Relaxed structures: amorphous Sn53Al31Ga16 oxide

A learned potential made each cell by melting and quenching, and DFT then relaxed it at 0 K.

A cell of the glass, with its volume free (Al12Ga6O65Sn19), relaxed in r2SCAN+rVV10:
102
Lattice="10.6326 0 0 0 10.6326 0 0 0 10.6326" pbc="T T T"
O 7.134 5.888 0.023
O 2.539 5.197 0.323
O 6.363 0.512 0.362
Al 5.911 4.292 0.569
O 10.394 8.997 0.699
Sn 8.189 1.714 0.776
O 7.508 3.549 0.851
O 1.924 2.434 1.035
O 6.577 8.388 1.039
O 9.932 2.663 1.145
Al 1.196 10.025 1.109
O 4.826 2.892 1.177
Ga 2.176 6.774 1.324
O 4.022 0.427 1.712
Sn 9.317 4.605 1.772
O 5.625 5.508 1.853
O 8.68 6.57 1.927
Al 6.928 6.806 1.869
O 2.234 8.894 2.081
Sn 6.052 10.266 2.09
O 0.395 0.488 2.221
Ga 9.898 7.921 2.157
O 8.021 0.371 2.273
Al 0.68 2.317 2.427
O 0.641 6.716 2.386
O 0.565 4.191 2.678
Sn 3.986 2.21 2.852
O 3.013 6.29 2.974
O 8.129 4.366 3.296
O 5.003 9.232 3.343
O 5.695 1.314 3.546
O 2.124 2.079 3.544
O 6.395 7.167 3.586
O 9.546 8.85 3.619
Sn 9.553 0.176 3.683
Ga 1.333 5.566 3.744
Sn 4.863 5.811 3.651
O 9.873 2.19 3.813
Sn 2.979 9.057 3.865
O 4.172 3.87 4.035
Al 5.78 8.474 4.796
O 3.182 0.105 4.912
Sn 8.884 3.662 4.931
O 4.135 7.676 4.946
O 7.967 10.553 5.011
O 0.459 0.191 5.058
O 10.623 5.379 5.093
Ga 1.825 1.443 5.287
O 1.655 8.253 5.34
Sn 6.372 1.215 5.488
O 5.289 5.46 5.59
O 2.461 5.618 5.587
O 7.255 2.92 5.724
Al 3.713 4.266 5.739
O 8.215 5.496 5.816
O 5.558 10.002 5.847
O 2.226 3.121 5.998
Al 9.614 6.493 6.116
O 6.884 7.89 6.063
Al 2.954 7.348 6.279
Al 6.709 6.134 6.396
O 9.586 8.228 6.381
O 10.084 3.016 6.505
O 4.632 1.656 6.599
Sn 0.585 9.538 6.573
Al 3.942 10.575 6.564
Sn 0.936 4.437 6.837
Sn 7.98 9.487 6.802
O 3.527 8.945 7.124
O 2.053 0.481 7.199
O 7.303 0.791 7.4
O 4.099 4.356 7.431
O 9.693 10.604 7.421
O 10.213 5.765 7.637
O 2.752 6.802 7.934
Sn 9.182 1.883 8.032
O 6.987 6.232 8.13
Ga 4.678 2.821 8.153
O 1.022 8.807 8.351
O 8.338 3.54 8.716
O 1.744 4.425 8.653
O 7.029 9.256 8.657
Al 1.766 1.067 8.876
O 0.365 2.124 9.05
Al 6.714 0.36 9.121
Sn 8.683 5.418 9.108
Sn 3.095 8.698 9.084
O 5.791 1.891 9.212
O 3.138 2.161 9.176
Sn 3.539 5.474 9.159
O 4.46 10.235 9.308
O 9 7.397 9.462
O 8.442 0.871 9.661
O 5.044 4.345 9.686
O 4.579 7.323 9.698
Sn 6.606 7.598 9.685
Ga 0.038 8.073 9.726
O 1.939 10.506 10.192
Sn 1.106 3.678 10.401
O 1.849 7.689 10.384
Sn 4.31 1.265 10.549
O 10.17 5.016 10.571

A cell of the glass, with its volume free (Al10Ga6O62Sn19), relaxed in r2SCAN+rVV10:
97
Lattice="10.6119 0 0 0 10.6119 0 0 0 10.6119" pbc="T T T"
O 6.227 4.879 0.067
O 6.206 7.331 0.063
Al 9.658 8.38 0.151
Al 2.597 4.464 0.266
O 6.836 9.669 0.279
Sn 8.117 0.627 0.506
Sn 4.361 1.944 0.734
O 6.408 2.058 0.655
Sn 2.365 7.515 0.712
Al 5.301 8.715 0.886
Sn 7.568 6.075 1.098
Sn 0.877 2.191 1.202
O 9.385 2.123 1.254
O 2.783 2.979 1.442
O 8.716 7.711 1.524
O 2.104 5.607 1.579
O 4.172 7.319 1.567
O 3.765 0.288 1.66
O 8.754 10.29 2.284
O 7.735 4.458 2.369
O 1.779 8.768 2.382
O 5.678 8.916 2.598
O 0.416 3.61 2.685
O 0.931 0.771 2.825
Al 2.503 10.417 2.777
Ga 9.212 3.475 2.863
O 6.792 6.749 2.981
Sn 7.634 8.804 3.114
Al 9.834 0.583 3.371
Sn 1.843 4.941 3.44
O 5.482 2.179 3.535
Sn 4.753 7.117 3.465
O 8.745 1.948 3.82
O 5.072 5.096 3.922
O 0.286 6.232 3.869
Ga 1.331 7.75 3.898
O 2.908 3.331 4.013
O 2.894 6.742 4.024
Sn 7.113 5.172 4.253
O 3.244 10.043 4.415
O 6.848 10.202 4.413
Al 4.673 3.397 4.522
O 8.692 7.904 4.506
O 8.962 4.591 4.598
Sn 6.948 1.573 4.761
O 9.799 10.483 4.979
O 5.362 8.049 5.176
Ga 5.046 9.956 5.22
O 6.51 3.553 5.444
O 0.903 8.473 5.548
O 1.733 4.985 5.613
O 0.062 3.06 5.827
Sn 10.392 5.195 5.818
Sn 2.138 2.994 5.92
O 1.505 1.05 5.99
O 6.81 5.941 6.11
O 5.596 0.857 6.18
O 4.104 3.013 6.212
Sn 9.4 8.737 6.151
Sn 2.128 9.837 6.276
Sn 10.046 1.26 6.514
O 8.072 1.488 6.535
Al 6.311 7.542 6.576
O 9.691 6.785 6.887
O 3.967 9.452 6.883
Al 6.364 4.392 7.048
O 7.588 8.677 7.084
O 10.148 10.033 7.519
Ga 6.706 1.074 7.761
O 4.853 4.959 7.837
O 2.27 3.202 7.939
O 10.53 4.653 7.95
O 6.052 2.818 8.173
O 7.717 4.651 8.196
O 5.687 7.476 8.236
Ga 4.117 3.144 8.265
O 1.917 10.004 8.348
O 10.595 1.744 8.421
O 5.977 10.202 8.591
Al 0.737 3.292 8.731
Sn 9.205 5.898 8.701
Sn 3.919 10.114 8.801
Ga 6.989 8.662 9.081
Al 0.393 0.118 9.177
O 8.039 1.592 9.312
O 4.041 1.384 9.366
O 8.63 7.66 9.447
Sn 4.977 6.037 9.507
Sn 7.279 3.385 9.837
O 3.033 6.1 9.941
O 4.076 3.759 10.115
O 9.613 10.066 10.248
O 3.892 8.854 10.323
O 1.023 3.742 10.375
O 8.841 4.976 10.5
O 0.618 7.718 10.479
O 1.313 0.776 10.551

A cell of the glass, with its volume free (Al11Ga5O62Sn19), relaxed in r2SCAN+rVV10:
97
Lattice="10.5137 0 0 0 10.5137 0 0 0 10.5137" pbc="T T T"
Al 6.587 0.432 0.049
Sn 2.36 1.91 0.018
O 8.14 1.191 0.103
O 6.446 4.417 0.151
Sn 4.289 7.249 0.232
O 6.297 6.924 0.52
O 10.299 9.29 0.52
O 3.972 5.277 0.859
O 2.583 0.121 0.968
Sn 8.331 8.421 1.114
O 0.822 6.446 1.293
O 0.287 3.887 1.395
O 5.562 0.509 1.494
Sn 2.162 4.662 1.592
O 4.416 8.482 1.743
Ga 0.95 9.987 1.786
O 2.69 2.71 1.935
Ga 9.462 5.079 1.884
Sn 6.492 5.402 1.929
Al 4.025 10.149 1.943
O 8.221 6.579 2.018
O 7.942 4.089 2.535
O 7.695 9.508 2.675
O 0.711 0.976 2.829
O 1.953 8.861 2.908
Ga 6.79 0.638 2.954
O 9.907 8.365 2.99
O 2.631 5.898 3.257
Sn 0.954 7.113 3.29
O 8.396 1.436 3.513
Al 2.227 1.941 3.523
O 5.989 2.35 3.469
O 5.437 5.465 3.504
O 3.524 0.373 3.574
O 10.301 5.532 3.552
Al 8.664 8.902 4.071
Sn 7.632 3.231 4.307
O 1.085 3.282 4.267
Al 4.125 6.188 4.389
Sn 10.134 1.182 4.532
O 3.503 2.827 4.537
O 5.972 10.434 4.575
O 4.216 8.056 4.674
Sn 2.596 9.401 4.781
Al 10.176 4.396 4.894
O 7.404 8.042 4.924
Sn 5.022 1.666 5.095
O 1.539 0.845 5.193
O 8.385 5.003 5.156
O 1.329 7.802 5.211
Al 5.798 8.777 5.197
O 9.464 9.927 5.296
O 9.403 2.824 5.379
Sn 2.34 3.841 5.847
O 3.448 5.442 5.858
O 6.706 2.621 6.012
O 5.782 6.297 5.952
O 0.678 5.077 6.149
Sn 7.754 6.52 6.309
O 9.491 7.549 6.635
O 2.63 9.843 6.721
O 4.026 1.481 6.772
O 5.577 8.964 6.909
Sn 0.932 6.825 7.005
Al 1.888 1.002 7.095
Al 9.739 9.37 7.07
O 1.742 2.757 7.346
O 0.121 0.417 7.515
Sn 4.804 7.001 7.496
Ga 7.405 3.34 7.615
O 2.83 7.339 7.569
O 7.909 5.114 7.805
O 8.316 9.891 8.035
O 6.898 7.374 8.209
O 0.625 8.541 8.253
Ga 4.764 1.741 8.412
O 9.027 2.795 8.395
O 5.728 3.37 8.374
Al 6.569 9.224 8.495
Sn 2.745 9.132 8.599
O 2.648 0.635 8.839
O 0.504 5.836 8.798
O 5.918 0.429 8.926
Sn 9.344 0.911 9.076
O 4.65 5.805 9.066
O 4.654 8.521 9.141
Sn 7.524 5.961 9.605
Sn 0.014 3.885 9.677
Al 4.872 4.2 9.849
O 0.37 1.842 10.043
O 4.213 2.51 10.049
O 2.022 3.924 10.049
O 8.937 7.424 9.968
Sn 0.421 7.444 10.078
O 2.363 8.01 10.257
O 7.051 9.268 10.337
O 9.005 4.878 10.48

A cell of the glass, with its volume free (Al12Ga6O65Sn19), relaxed in r2SCAN+rVV10:
102
Lattice="10.6259 0 0 0 10.6259 0 0 0 10.6259" pbc="T T T"
O 2.044 10.437 0.001
Al 9.216 7.545 0.15
Sn 9.762 4.591 0.322
Al 6.642 5.607 0.253
O 4.953 1.346 0.519
O 6.364 3.817 0.505
Sn 7.173 9.75 0.567
Ga 3.91 10.412 0.615
Al 4.651 3.188 0.747
O 8.324 5.98 0.726
O 2.509 7.582 0.679
O 3.662 4.618 1.098
O 5.345 9.1 1.143
Sn 4.372 7.222 1.32
Sn 1.312 9.139 1.383
O 7.839 0.811 1.486
O 8.931 3.118 1.468
O 8.554 8.601 1.545
Sn 1.888 4.33 1.774
Sn 9.975 1.457 1.938
O 5.952 6.151 1.942
O 0.05 5.122 2.052
Sn 7.025 2.709 2.156
O 2.96 10.021 2.294
O 1.204 2.501 2.409
O 10.574 10.269 2.426
O 5.021 2.865 2.542
O 0.393 7.79 2.554
O 2.162 5.868 3.067
O 4.155 7.876 3.303
Sn 9.467 8.75 3.435
O 5.281 0.498 3.538
Al 0.341 6.168 3.544
O 7.272 4.235 3.645
Al 6.18 5.624 3.598
O 7.453 1.688 3.814
O 9.959 1.758 4.033
Al 4.327 2.035 4.021
O 9.314 6.805 4.095
Sn 3.915 9.786 4.119
O 7.733 9.393 4.206
O 3.01 3.308 4.289
Sn 1.048 2.825 4.464
O 4.673 5.427 4.493
Al 6.73 0.213 4.583
Sn 3.096 6.737 4.59
O 6.79 6.835 4.673
O 0.478 4.703 4.806
O 3.153 0.84 4.936
O 1.085 7.151 5.021
O 10.359 9.576 5.284
O 5.392 2.734 5.376
Sn 7.421 2.957 5.355
Al 6.834 8.377 5.433
O 5.575 9.566 5.504
Ga 8.346 6.254 5.632
O 3.12 8.599 5.665
Sn 9.718 0.783 5.957
Sn 4.069 4.195 5.968
O 7.653 0.781 6.052
O 0.941 1.644 6.062
O 2.744 5.707 6.272
Ga 1.14 8.714 6.256
O 7.296 4.667 6.419
Al 0.871 5.808 6.407
O 9.136 2.766 6.451
O 9.667 5.736 6.733
O 7.907 7.847 6.731
Al 2.525 1.213 6.863
O 3.08 2.951 7.065
O 4.304 0.688 7.296
O 1.92 10.075 7.396
Ga 9.717 4.12 7.545
O 0.829 7.364 7.499
O 0.874 4.408 7.644
Sn 4.003 9.316 7.629
O 4.929 4.986 7.686
O 5.366 7.711 7.709
O 9.824 0.464 8.02
Al 6.548 4.401 8.011
O 6.714 2.637 8.355
Ga 7.108 7.456 8.351
O 1.805 1.668 8.605
Al 4.248 6.417 8.635
O 3.158 7.881 8.694
Sn 2.26 3.608 8.879
Sn 5.183 1.372 9.023
O 7.195 5.67 9.023
Sn 8.563 1.59 9.131
O 9.118 3.543 9.225
O 2.719 5.56 9.195
Ga 0.793 0.331 9.294
Sn 1.42 7.162 9.405
O 7.06 0.358 9.524
O 4.565 10.079 9.456
O 4.091 3.037 9.619
O 7.854 8.308 9.804
O 10.313 6.258 9.94
O 5.169 6.509 10.219
O 0.141 8.622 10.35
O 10.059 1.067 10.499
O 1.041 3.795 10.587

A cell of the glass, with its volume free (Al10Ga6O62Sn19), relaxed in r2SCAN+rVV10:
97
Lattice="10.411 0 0 0 10.411 0 0 0 10.411" pbc="T T T"
O 9.834 9.615 0.228
O 2.277 9.866 0.318
O 7.992 6.289 0.442
O 5.096 1.537 0.658
O 0.213 6.489 0.682
Al 2.316 2.895 0.777
O 1.944 4.607 0.764
Sn 9.228 7.867 0.921
O 6.573 3.735 0.983
O 8.127 1.222 1.092
Ga 4.74 10.27 1.178
O 1.134 1.565 1.382
Sn 6.41 5.785 1.608
Al 5.016 3.106 1.752
Sn 8.385 3.288 1.777
Al 0.833 5.329 2.035
O 3.298 2.759 2.23
O 6.24 9.744 2.159
O 10.309 3.709 2.374
O 4.788 4.925 2.377
Sn 1.713 10.263 2.473
Sn 8.176 0.096 2.731
O 8.681 8.466 2.714
O 1.198 8.448 2.808
O 3.786 10.31 2.835
O 7.826 5.03 2.887
O 10.114 0.405 3.086
O 6.43 7.164 3.186
O 5.559 2.385 3.324
O 2.115 5.746 3.256
O 10.171 6.28 3.45
Ga 0.201 2.176 3.458
O 8.152 2.158 3.553
Sn 5.444 8.924 3.821
Sn 3.665 2.012 4.044
Sn 3.99 5.642 4.036
Sn 8.309 6.736 4.007
O 3.873 7.667 3.96
O 1.825 1.275 4.077
Sn 1.34 7.293 4.41
O 7.101 10.328 4.413
Al 6.602 1.977 4.767
O 3.618 3.862 4.981
O 10.393 3.005 5.088
O 4.883 1.358 5.444
O 7.973 8.034 5.541
O 6.967 3.578 5.628
O 5.295 6.184 5.565
Ga 8.843 3.8 5.74
O 2.272 8.811 5.663
O 2.665 6.215 5.811
O 5.177 9.105 5.828
O 10.024 0.336 5.891
O 8.459 5.64 5.878
O 0.053 7.486 6.011
Ga 3.868 7.774 6.228
Sn 8.17 9.937 6.183
O 7.14 1.185 6.501
Al 0.368 1.925 6.568
O 2.088 2.62 6.848
Sn 2.888 4.465 6.818
Sn 6.36 5.15 6.882
Sn 0.729 9.227 6.906
Al 8.881 7.159 7.016
Sn 5.258 0.359 7.139
O 9.552 3.035 7.309
O 9.149 8.946 7.679
O 1.136 0.632 7.819
O 4.577 4.78 7.885
O 7.154 6.841 7.877
O 3.494 10.204 8.047
Al 2.799 1.476 8.095
O 4.537 2.043 8.121
O 4.209 7.685 8.088
O 6.621 9.693 8.202
O 7.416 4.377 8.428
O 2.014 5.202 8.487
O 9.676 6.325 8.512
O 1.42 8.378 8.568
Ga 8.495 2.802 8.789
O 9.458 1.185 9.105
Sn 5.981 7.921 9.135
O 6.964 1.808 9.173
Ga 1.006 6.654 9.291
Al 3.091 8.74 9.351
Al 8.523 5.356 9.453
O 2.143 2.109 9.603
Al 5.386 2.482 9.603
Sn 7.942 0.085 9.753
Sn 3.563 5.426 9.878
Sn 0.774 0.59 9.975
O 2.677 7.134 10.231
O 4.68 9.057 10.233
O 9.093 3.843 10.271
O 5.397 6.318 10.332
O 4.24 3.641 10.402
O 7.491 8.668 10.384

A cell of the glass, with its volume free (Al12Ga6O65Sn19), relaxed in r2SCAN+rVV10:
102
Lattice="10.6133 0 0 0 10.6133 0 0 0 10.6133" pbc="T T T"
O 4.293 3.335 0.063
O 7.23 5.336 0.194
O 1.407 4.353 0.335
Al 6.349 6.894 0.346
Al 2.207 0.739 0.351
O 10.533 8.818 0.492
Sn 5.093 10.287 0.748
Sn 8.534 9.82 0.764
Al 7.672 3.835 0.944
O 2.443 7.349 0.867
O 0.732 1.249 1.082
O 7.864 7.715 1.11
O 10.442 6.359 1.337
O 3.673 1.196 1.394
Al 0.118 4.588 1.393
O 6.914 0.124 1.7
O 5.357 6.403 1.684
Al 4.563 2.883 1.823
O 6.404 3.022 1.76
O 8.932 4.471 1.992
Ga 1.103 8.35 1.996
Sn 3.523 6.232 2.272
O 3.436 4.192 2.512
O 9.353 10.178 2.512
Sn 8.729 6.659 2.576
O 4.649 9.407 2.676
O 1.78 9.964 2.667
Sn 0.301 0.906 2.978
O 9.181 2.076 2.988
O 0.584 4.025 2.963
Sn 7.12 1.7 3.222
O 1.914 7.104 3.161
Sn 3.456 0.372 3.344
O 5.062 1.736 3.319
O 10.164 7.957 3.382
O 2.007 1.876 3.576
Al 2.16 3.651 3.806
Al 9.486 3.752 3.783
O 7.412 7.954 3.814
Ga 5.504 8.205 3.988
O 4.416 6.642 4.129
O 9.403 5.642 4.204
O 7.669 3.516 4.319
Sn 8.889 9.377 4.303
Sn 0.627 6.566 4.602
O 7.513 0.252 4.684
O 2.031 5.177 4.841
O 0.018 10.418 4.791
O 3.651 3.56 4.995
O 10.346 3.18 5.211
O 3.417 0.398 5.279
Al 3.862 5.364 5.309
O 5.234 9.231 5.517
O 5.948 2.241 6.04
O 1.434 7.844 6
O 9.483 8.507 6.012
O 5.5 5.08 6.146
Sn 7.128 3.888 6.188
Sn 3.783 2.128 6.331
Al 0.652 9.475 6.261
Sn 6.445 0.288 6.428
O 0.044 5.863 6.594
Ga 3.772 9.664 6.688
O 1.814 2.149 6.78
O 3.4 6.157 6.857
Ga 9.156 6.947 6.914
Sn 0.221 3.585 7.006
O 7.802 5.773 7.047
O 7.138 9.131 7.23
Al 1.694 6.391 7.322
O 2.087 10.062 7.275
O 4.704 0.565 7.453
O 8.68 3.473 7.517
O 10.48 10.393 7.59
O 7.889 0.978 7.725
Al 1.25 0.967 8.012
O 1.576 4.658 8.049
O 3.995 3.318 8.076
Sn 4.89 5.44 8.057
O 4.306 8.451 8.093
Sn 8.763 9.815 8.32
O 10.581 2.221 8.472
O 6.291 3.93 8.488
O 9.354 7.85 8.555
Ga 6.09 8.516 8.664
O 1.518 7.399 8.821
Al 8.889 1.965 8.908
Sn 8.012 4.919 8.965
O 6.305 6.677 9.007
Ga 5.258 2.473 9.307
O 2.284 1.612 9.425
O 9.855 5.36 9.446
Sn 2.555 3.724 9.569
O 3.7 5.828 9.597
Sn 3.272 7.936 9.777
O 7.442 9.243 9.771
O 9.195 0.452 9.936
O 5.753 0.87 9.913
Sn 10.533 7.109 10.034
O 8.276 3.09 10.112
O 3.097 9.846 10.528
O 5.244 8.381 10.557
